Relaxed crystal structures

KY(CO3)2 (C2/c), relaxed in r2SCAN:
{"group": "C2/c", "cell": {"a": 8.157, "b": 9.217, "c": 7.204, "beta": 99.43}, "sites": [["K", "4e", 0, 0.5002, 0.25], ["Y", "4e", 0, 0.1094, 0.25], ["C", "8f", -0.1363, 0.2132, -0.1189], ["O", "8f", -0.1424, 0.0719, -0.1239], ["O", "8f", -0.0222, 0.2717, 0.0024], ["O", "8f", -0.2405, 0.2902, -0.2256]]}

NaY(CO3)2 (Pmc21), relaxed in r2SCAN:
{"group": "Pmc2_1", "cell": {"a": 4.916, "b": 7.853, "c": 5.821}, "sites": [["Y", "2a", 0, 0.1786, 0.76], ["Na", "2b", 0.5, 0.3611, 0.2358], ["C", "2a", 0, 0.5074, 0.9178], ["O", "2a", 0, 0.6707, 0.9309], ["O", "4c", 0.2224, 0.4226, 0.9049], ["C", "2b", 0.5, -0.0272, 0.0738], ["O", "2b", 0.5, -0.1831, 0.1327], ["O", "4c", 0.2694, 0.05, 0.0524]]}

NaLa(CO3)2 (Pmc21), relaxed in r2SCAN:
{"group": "Pmc2_1", "cell": {"a": 5.053, "b": 8.321, "c": 5.956}, "sites": [["La", "2a", 0, 0.1801, 0.76], ["Na", "2b", 0.5, 0.3709, 0.2351], ["C", "2a", 0, 0.5079, 0.915], ["O", "2a", 0, 0.6621, 0.9201], ["O", "4c", 0.2187, 0.4287, 0.9075], ["C", "2b", 0.5, -0.0219, 0.0819], ["O", "2b", 0.5, -0.1729, 0.1244], ["O", "4c", 0.2775, 0.0527, 0.0666]]}

YbMg(CO3)2 (R-3), relaxed in r2SCAN:
{"group": "R-3", "cell": {"a": 4.823, "c": 15.989}, "sites": [["Yb", "3a", 0, 0, 0], ["Mg", "3b", 0, 0, 0.5], ["C", "6c", 0, 0, 0.2424], ["O", "18f", 0.2467, -0.0368, 0.2436]]}

CdZn(CO3)2 (P-1), relaxed in r2SCAN:
{"group": "P-1", "cell": {"a": 8.292, "b": 8.299, "c": 5.907, "alpha": 103.64, "beta": 103.43, "gamma": 119.85}, "sites": [["Cd", "1a", 0, 0, 0], ["Zn", "2i", 0.6719, 0.3376, 0.0035], ["Zn", "1h", 0.5, 0.5, 0.5], ["Cd", "2i", 0.1729, 0.8411, 0.5017], ["C", "2i", 0.2689, 0.2657, 0.7584], ["C", "2i", 0.9168, 0.5793, 0.7574], ["C", "2i", 0.5745, 0.9053, 0.7503], ["O", "2i", 0.3647, 0.1827, 0.7753], ["O", "2i", 0.3512, 0.4409, 0.7488], ["O", "2i", 0.0878, 0.1698, 0.7498], ["O", "2i", 0.016, 0.4995, 0.7686], ["O", "2i", -0.0022, 0.7535, 0.7466], ["O", "2i", 0.7366, 0.4847, 0.7537], ["O", "2i", 0.6591, 0.8117, 0.7206], ["O", "2i", 0.6647, 0.0884, 0.7641], ["O", "2i", 0.401, 0.8167, 0.7636]]}

CdZn(CO3)2 (P-1), relaxed in r2SCAN:
{"group": "P-1", "cell": {"a": 4.788, "b": 5.9, "c": 11.263, "alpha": 89.28, "beta": 77.82, "gamma": 90.15}, "sites": [["Cd", "1a", 0, 0, 0], ["Cd", "2i", 0.82, 0.1659, 0.3445], ["Zn", "2i", 0.3373, 0.6647, 0.3238], ["Zn", "1e", 0.5, 0.5, 0], ["C", "2i", 0.9075, 0.5819, 0.1658], ["C", "2i", 0.2409, 0.2662, 0.5056], ["C", "2i", 0.5919, 0.9137, 0.8327], ["O", "2i", 0.1772, 0.587, 0.165], ["O", "2i", 0.7277, 0.5066, 0.2593], ["O", "2i", 0.8158, 0.6549, 0.0729], ["O", "2i", 0.5019, 0.2529, 0.517], ["O", "2i", 0.0412, 0.1788, 0.5884], ["O", "2i", 0.1804, 0.3565, 0.4098], ["O", "2i", 0.8606, 0.9111, 0.8291], ["O", "2i", 0.4187, 0.8107, 0.9197], ["O", "2i", 0.4955, 0.0214, 0.7497]]}

CdZn(CO3)2 (P-3), relaxed in r2SCAN:
{"group": "P-3", "cell": {"a": 4.779, "c": 15.767}, "sites": [["Cd", "1a", 0, 0, 0], ["Cd", "2d", "1/3", "2/3", 0.182], ["Zn", "2d", "2/3", "1/3", 0.3473], ["Zn", "1b", 0, 0, 0.5], ["C", "2d", "2/3", "1/3", 0.0902], ["C", "2c", 0, 0, 0.2686], ["C", "2d", "1/3", "2/3", 0.423], ["O", "6g", 0.3999, 0.3367, 0.0901], ["O", "6g", 0.2825, 0.0295, 0.2677], ["O", "6g", 0.0649, 0.6693, 0.4229]]}

MgCd(CO3)2 (P-1), relaxed in r2SCAN:
{"group": "P-1", "cell": {"a": 4.776, "b": 5.897, "c": 12.252, "alpha": 81.17, "beta": 89.97, "gamma": 113.85}, "sites": [["Cd", "1a", 0, 0, 0], ["Cd", "2i", 0.6745, 0.3218, 0.1744], ["Mg", "2i", 0.3274, 0.6604, 0.3406], ["Mg", "1b", 0, 0, 0.5], ["C", "2i", 0.3396, 0.6654, 0.0914], ["C", "2i", 0.6634, 0.3333, 0.422], ["C", "2i", 0.0088, 0.0148, 0.7387], ["O", "2i", 0.1742, 0.592, 0.1835], ["O", "2i", 0.6037, 0.659, 0.0877], ["O", "2i", 0.243, 0.7459, 0.0022], ["O", "2i", 0.4848, 0.237, 0.511], ["O", "2i", 0.9321, 0.3295, 0.4179], ["O", "2i", 0.5716, 0.4335, 0.337], ["O", "2i", 0.8361, 0.911, 0.8282], ["O", "2i", 0.2865, 0.0338, 0.7368], ["O", "2i", 0.904, 0.0951, 0.6512]]}
